Relaxed crystal structures

TlAs (P4/nmm), relaxed in r2SCAN+rVV10:
{"group": "P4/nmm", "origin": 1, "cell": {"a": 4.755, "c": 4.427}, "sites": [["Tl", "2a", 0, 0, 0], ["As", "2c", 0, 0.5, 0.3726]]}

TlAs (F-43m), relaxed in r2SCAN+rVV10:
{"group": "F-43m", "cell": {"a": 6.229}, "sites": [["Tl", "4a", 0, 0, 0], ["As", "4c", 0.25, 0.25, 0.25]]}

TlAs (P-3m1), relaxed in r2SCAN+rVV10:
{"group": "P-3m1", "cell": {"a": 3.57, "c": 29.385}, "sites": [["As", "2d", "1/3", "2/3", 0.0233], ["As", "2c", 0, 0, 0.1308], ["As", "2d", "1/3", "2/3", 0.8223], ["Tl", "2d", "1/3", "2/3", 0.2718], ["Tl", "2c", 0, 0, 0.364], ["Tl", "2d", "1/3", "2/3", 0.5451]]}

InSb (R-3m), relaxed in r2SCAN+rVV10:
{"group": "R-3m", "cell": {"a": 4.554, "c": 67.945}, "sites": [["In", "6c", 0, 0, 0.0207], ["Sb", "6c", 0, 0, 0.7021], ["In", "6c", 0, 0, 0.7436], ["Sb", "6c", 0, 0, 0.4248], ["In", "6c", 0, 0, 0.4664], ["Sb", "6c", 0, 0, 0.1501]]}

GaBi (P-3m1), relaxed in r2SCAN+rVV10:
{"group": "P-3m1", "cell": {"a": 4.328, "c": 7.291}, "sites": [["Ga", "2c", 0, 0, 0.168], ["Bi", "2d", "1/3", "2/3", 0.3259]]}

TlP (P-3m1), relaxed in r2SCAN+rVV10:
{"group": "P-3m1", "cell": {"a": 3.347, "c": 29.973}, "sites": [["P", "2d", "1/3", "2/3", 0.02], ["P", "2c", 0, 0, 0.1267], ["P", "2d", "1/3", "2/3", 0.8334], ["Tl", "2d", "1/3", "2/3", 0.2605], ["Tl", "2c", 0, 0, 0.3578], ["Tl", "2d", "1/3", "2/3", 0.5471]]}
